Relaxed structures: amorphous Co57P25Ta18

A learned potential made each cell by melting and quenching, and DFT then relaxed it at 0 K.

A cell of the glass, with its volume free (Co57P25Ta18), relaxed in r2SCAN:
100
Lattice="10.6241 0 0 0 10.6241 0 0 0 10.6241" pbc="T T T"
Co 3.632 0.774 0.135
Co 10.458 2.88 0.335
Ta 7.485 3.508 0.437
Co 4.717 9.131 0.576
Co 8.562 9.907 0.569
Ta 2.577 7.323 0.658
Co 2.25 2.699 0.816
Co 7.059 1.138 0.991
Co 8.999 7.52 0.983
P 2.121 9.893 1.118
Co 4.767 2.484 1.276
Co 6.791 5.979 1.443
Co 4.071 5.419 1.524
Co 9.517 4.977 1.667
Co 1.498 4.974 1.825
P 0.29 6.837 1.766
P 4.968 7.368 1.829
P 5.188 0.269 1.873
Co 0.147 0.407 1.854
Co 6.879 8.509 1.889
P 5.748 4.185 2.182
Co 9.136 2.59 2.399
P 8.509 0.541 2.511
P 0.836 2.485 2.481
Co 0.964 8.677 2.645
Co 3.494 8.982 2.72
Ta 2.882 0.878 2.866
Co 9.108 9.162 2.953
Ta 3.154 3.711 3.201
Ta 6.498 2.032 3.262
Co 7.651 4.36 3.395
Ta 8.524 6.72 3.407
Ta 2.882 6.704 3.603
Co 0.473 6.273 3.848
Co 5.127 5.317 3.895
Co 5.447 7.716 3.907
Ta 10.413 4.031 4.101
P 7.187 8.832 4.104
Co 5.266 10.436 4.112
Ta 10.484 0.252 4.4
Co 7.769 0.199 4.603
Co 1.558 2.453 4.634
P 10.571 8.153 4.734
P 3.959 8.845 4.905
Co 4.123 2.082 4.981
Co 1.829 9.27 4.971
Co 8.606 2.472 5.122
P 2.434 0.673 5.376
Co 6.274 3.587 5.374
Co 2.047 4.792 5.394
P 8.43 4.622 5.514
P 4.13 4.222 5.642
P 6.122 1.351 5.676
Ta 6.7 6.328 5.678
Co 8.697 8.751 5.66
Co 4.082 6.616 5.798
Co 9.567 6.442 6.112
Co 1.47 6.956 6.09
Co 10.541 1.631 6.354
Ta 6.14 9.187 6.431
P 8.833 0.211 6.619
Co 4.325 0.302 6.63
Co 10.368 4.038 6.752
Ta 2.256 2.678 7.049
Ta 3.169 8.558 7.227
Co 1.828 0.077 7.321
Co 5.343 4.966 7.275
Ta 0.106 8.81 7.282
Co 5.006 2.561 7.384
P 7.84 7.453 7.514
Co 6.879 0.75 7.638
Ta 7.616 3.215 7.566
Ta 2.904 5.52 7.805
P 0.276 5.843 7.867
Co 5.478 7.258 7.871
Co 8.359 9.383 8.278
Co 10.3 0.315 8.354
P 10.292 2.526 8.382
P 3.593 0.898 8.574
Co 1.5 7.46 8.675
Co 5.084 9.863 8.797
Co 7.065 5.575 8.914
Co 9.411 7.065 8.936
Co 1.179 3.997 8.982
P 5.646 3.899 9.183
Co 9.31 4.325 9.232
Co 1.557 1.47 9.389
Co 3.571 3.082 9.432
Co 8.429 1.691 9.54
P 4.196 7.89 9.471
Co 5.769 1.784 9.634
Co 2.611 9.527 9.586
Co 4.451 5.671 9.672
P 6.984 10.505 9.731
Ta 6.891 7.997 10
P 10.169 0.719 10.414
Co 0.393 5.957 10.367
Ta 0.145 8.864 10.423
P 2.561 4.779 10.534
P 8.388 5.826 10.533

A cell of the glass, with its volume free (Co57P25Ta18), relaxed in r2SCAN:
100
Lattice="10.5912 0 0 0 10.5912 0 0 0 10.5912" pbc="T T T"
P 4.561 1.379 0.079
P 4.189 8.318 0.067
Ta 6.68 7.388 0.165
P 0.886 8.732 0.301
Ta 2.084 1.584 0.515
Ta 10.049 0.199 0.607
Co 9.459 7.954 0.589
Ta 0.628 5.909 0.749
P 8.053 3.561 0.868
Co 3.2 4.703 0.859
Co 10.506 2.991 0.963
Ta 5.679 4.468 1.107
Co 8.372 5.697 1.09
P 7.808 9.44 1.27
Co 3.946 10.342 1.426
Ta 6.563 1.095 1.636
Co 4.561 6.706 1.644
Co 2.555 8.112 1.581
Co 4.17 2.503 2.025
Co 5.819 8.86 2.202
Co 8.737 2.111 2.286
Co 1.66 10.131 2.349
P 2.515 6.2 2.589
Ta 1.832 3.667 2.731
P 6.418 6.394 2.653
Co 8.159 7.793 2.679
Co 0.466 1.493 2.82
Ta 0.226 8.048 2.753
Co 9.016 10.315 2.922
P 9.36 5.852 2.986
Co 7.469 4.355 3.116
Co 4.109 4.806 3.135
P 3.863 9.095 3.278
P 2.497 1.222 3.534
Co 4.759 0.482 3.64
P 5.82 2.782 3.604
Co 10.026 3.595 3.65
Co 0.76 5.76 3.836
Co 4.833 7.211 4.038
Co 7.223 1.111 4.063
P 9.463 1.471 4.273
Co 2.316 7.876 4.296
P 9.104 8.781 4.434
Co 3.708 2.769 4.503
Co 7.253 6.452 4.609
Ta 6.613 9.204 4.562
Ta 0.63 10.182 4.77
Co 9.261 5.295 5.104
Ta 5.466 4.765 5.247
Co 2.707 4.987 5.3
Co 4.278 9.21 5.524
Ta 1.095 2.658 5.558
Ta 7.961 3.163 5.555
Co 0.105 7.639 5.596
Co 2.794 0.727 5.694
P 3.693 7.043 5.91
Ta 5.421 1.394 5.972
P 7.709 0.36 6.113
P 0.63 5.366 6.097
P 8.56 7.051 6.255
Co 5.841 7.314 6.331
Co 9.685 1.283 6.438
Co 8.858 9.188 6.555
P 3.68 3.306 6.65
Co 1.924 9.052 6.733
Co 7.397 5.285 6.864
Co 9.902 3.956 7.137
P 0.923 0.365 7.198
Co 1.913 6.734 7.17
Co 4.128 5.444 7.432
P 3.888 10.388 7.381
Co 5.797 3.445 7.504
Co 1.881 4.1 7.582
Ta 6.325 9.501 7.705
Co 7.503 1.664 7.777
Co 4.03 8.156 7.899
Co 2.637 1.666 8.085
P 8.03 3.64 8.249
Co 7.781 7.423 8.174
P 5.85 6.541 8.297
Ta 10.465 8.314 8.377
Co 9.382 0.128 8.542
Co 5.207 1.166 8.588
Co 0.394 5.754 8.667
Ta 0.178 2.246 8.777
P 2.512 5.618 9.223
Co 1.204 10.339 9.34
Ta 4.011 3.504 9.367
Co 7.044 5.176 9.478
Co 3.541 10.162 9.528
P 7.249 0.56 9.568
P 9.09 6.466 9.649
Co 2.268 7.739 9.563
Co 8.127 9.2 9.652
Co 9.477 4.295 9.804
Co 4.491 6.236 9.841
Co 6.371 2.802 10.018
Co 1.467 3.873 10.072
Co 8.681 1.962 10.168
Co 5.808 9.857 10.455

A cell of the glass, with its volume free (Co57P25Ta18), relaxed in r2SCAN:
100
Lattice="10.612 0 0 0 10.612 0 0 0 10.612" pbc="T T T"
Co 1.413 2.616 0.149
Co 6.019 0.295 0.324
Co 10.278 0.712 0.266
Co 2.138 0.135 0.64
Co 9.624 5.082 0.744
P 8.245 10.553 0.846
P 8.708 7.034 0.942
P 1.331 8.457 0.939
Co 7.23 8.666 0.933
Co 7.483 3.895 1.101
Co 9.8 8.918 1.078
Co 1.328 6.263 1.283
Co 3.5 8.524 1.344
P 4.21 0.043 1.441
Co 6.565 6.307 1.397
Co 5.235 2.791 1.54
P 3.014 3.672 1.649
Ta 3.946 6.064 1.832
P 0.949 1.482 2.034
Co 7.613 1.695 1.995
Co 9.823 2.869 1.999
Co 3.159 1.666 2.449
P 5.72 8.162 2.538
P 6.037 4.538 2.606
P 0.151 4.866 2.56
Co 1.644 9.669 2.754
Ta 9.668 0.204 2.958
Co 7.021 10.04 2.978
Ta 0.066 7.564 3.122
Co 8.078 7.665 3.055
Ta 8.417 5.071 3.249
Co 2.103 5.006 3.277
Co 2.68 7.672 3.442
Co 4.392 9.733 3.425
Ta 5.68 1.532 3.716
Co 4.22 3.809 3.663
Co 5.854 6.408 3.891
Co 1.438 0.961 4.146
Co 8.468 2.48 4.216
Ta 0.252 3.048 4.346
P 3.587 5.909 4.478
Co 6.555 3.875 4.625
P 3.165 2.173 4.696
Co 0.225 5.641 4.743
P 7.97 0.479 4.785
P 0.555 9.492 4.796
Co 8.915 9.079 4.884
P 8.978 6.84 5.065
Co 2.71 9.615 5.055
Ta 6.222 9.459 5.394
Co 4.282 7.745 5.467
Co 10.085 0.629 5.597
Co 4.402 0.642 5.712
Co 8.925 4.568 5.716
Co 2.446 4.289 5.787
Ta 1.678 7.385 5.758
Co 6.725 1.718 6.036
Co 4.902 5.219 5.982
P 6.253 6.932 6.048
Ta 1.589 1.73 6.643
P 0.333 4.312 6.647
P 7.061 4.101 6.656
Ta 4.64 2.893 6.849
P 3.971 9.467 6.929
Ta 9.023 2.354 7.04
Co 10.133 6.533 6.969
Co 8.021 7.813 6.984
Co 10.225 9.032 7.003
Co 8.19 10.376 6.984
Co 1.866 9.682 7.473
Co 5.609 8.235 7.734
Co 3.266 7.411 7.812
P 3.777 5.223 7.92
Co 6.378 5.727 7.921
Co 3.464 0.88 8.005
Ta 5.931 0.397 8.09
Co 10.332 0.578 8.198
Co 1.52 5.507 8.168
P 1.056 7.716 8.21
Co 6.847 2.838 8.323
Co 2.75 3.31 8.423
Ta 8.88 5.126 8.448
Co 0.384 3.164 8.482
P 1.595 0.866 9.239
Ta 8.836 9.201 9.164
Co 8.031 0.869 9.395
Co 5.014 4.097 9.426
Co 7.507 7.137 9.594
Ta 3.654 9.458 9.571
Co 0.738 9.317 9.66
Co 10.243 6.901 9.768
P 6.114 8.972 9.751
Ta 4.813 6.751 9.865
Co 2.335 7.246 10.039
Ta 3.9 1.927 10.144
Ta 9.178 2.849 10.116
P 0.706 4.72 10.083
P 6.83 5.103 10.076
P 6.509 2.355 10.372
Co 2.881 4.782 10.426

A cell of the glass, with its volume free (Co57P25Ta18), relaxed in r2SCAN:
100
Lattice="10.6496 0 0 0 10.6496 0 0 0 10.6496" pbc="T T T"
Ta 6.126 8.265 0.095
Ta 4.902 2.769 0.364
P 8.698 5.045 0.365
Co 2.46 10.425 0.384
P 8.332 9.481 0.526
Co 9.081 7.364 0.702
Co 2.713 4.481 0.771
Co 9.282 0.728 1.022
P 0.203 3.321 1.198
Co 0.51 5.883 1.169
Co 4.037 6.789 1.294
Co 2.038 1.962 1.414
Co 4.146 9.11 1.441
Ta 6.538 5.703 1.541
P 0.653 0.095 1.687
Ta 1.522 8.334 1.687
Co 4.218 0.917 1.814
Ta 6.567 0.066 1.923
Ta 8.195 2.989 1.937
Co 4.581 4.383 2.3
Co 8.858 5.468 2.549
P 8.05 7.603 2.661
Co 5.94 7.894 2.677
Co 9.086 9.461 2.659
P 2.585 3.59 2.751
Co 0.004 1.896 2.945
P 5.515 2.427 2.853
Co 0.521 4.465 3.034
Co 2.685 10.437 2.968
Ta 2.489 6.185 3.147
P 8.761 0.857 3.322
Co 6.734 4.209 3.644
P 4.438 9.169 3.586
Co 0.613 9.745 3.726
Ta 10.363 7.101 3.839
P 5.07 5.754 3.864
Co 4.763 0.608 4.165
Co 7.023 1.696 4.171
Co 2.416 2.094 4.29
Co 2.404 8.335 4.457
Co 3.337 4.456 4.625
Ta 6.983 9.613 4.581
Co 9.292 4.509 4.65
Ta 7.396 6.386 4.743
P 0.497 3.091 4.88
P 9.563 9.408 4.896
Co 4.966 2.9 5.03
Co 5.002 7.561 4.979
P 2.252 0.089 5.099
Co 9.295 1.991 5.205
Co 0.963 5.242 5.37
P 6.063 1.045 6.048
Co 5.248 5.125 6.032
Co 3.115 6.426 5.984
Ta 7.379 3.594 6.055
P 1.157 7.331 6.203
Ta 4.134 9.456 6.222
Co 8.547 8.139 6.253
Co 3.752 1.337 6.391
Co 1.116 1.462 6.375
Co 1.026 9.519 6.383
Co 9.375 10.59 6.638
P 6.316 8.115 6.683
Ta 2.546 3.684 6.783
Ta 9.581 5.929 6.788
Co 10.396 3.524 7.009
Co 7.19 6.276 7.245
Co 7.056 10.099 7.195
P 8.826 1.968 7.4
Co 1.47 5.763 7.912
Co 2.604 8.174 7.909
Ta 4.563 6.628 8.106
Co 0.047 7.9 8.071
Co 6.704 1.94 8.165
Co 4.59 3.541 8.167
Co 8.326 4.237 8.221
P 0 10.087 8.288
P 0.983 2.325 8.408
P 6.288 4.749 8.394
Co 4.996 9.048 8.419
Ta 2.491 10.645 8.431
P 4.48 1.46 8.549
Ta 8.336 8.28 8.8
Co 8.775 0.4 9.063
P 3.026 4.641 9.202
P 6.679 10.323 9.284
Co 9.879 5.817 9.371
Co 2.78 2.352 9.75
Ta 9.415 2.793 9.846
Co 0.955 4.204 9.766
Co 7.263 6.235 9.763
Co 0.596 0.963 10.045
P 3.493 8.664 9.986
Co 2.569 6.651 10.102
P 0.519 7.376 10.145
Co 4.838 0.132 10.287
Co 6.991 3.796 10.265
Co 4.891 5.25 10.279
Co 10.409 9.392 10.376
Co 7.155 1.505 10.603
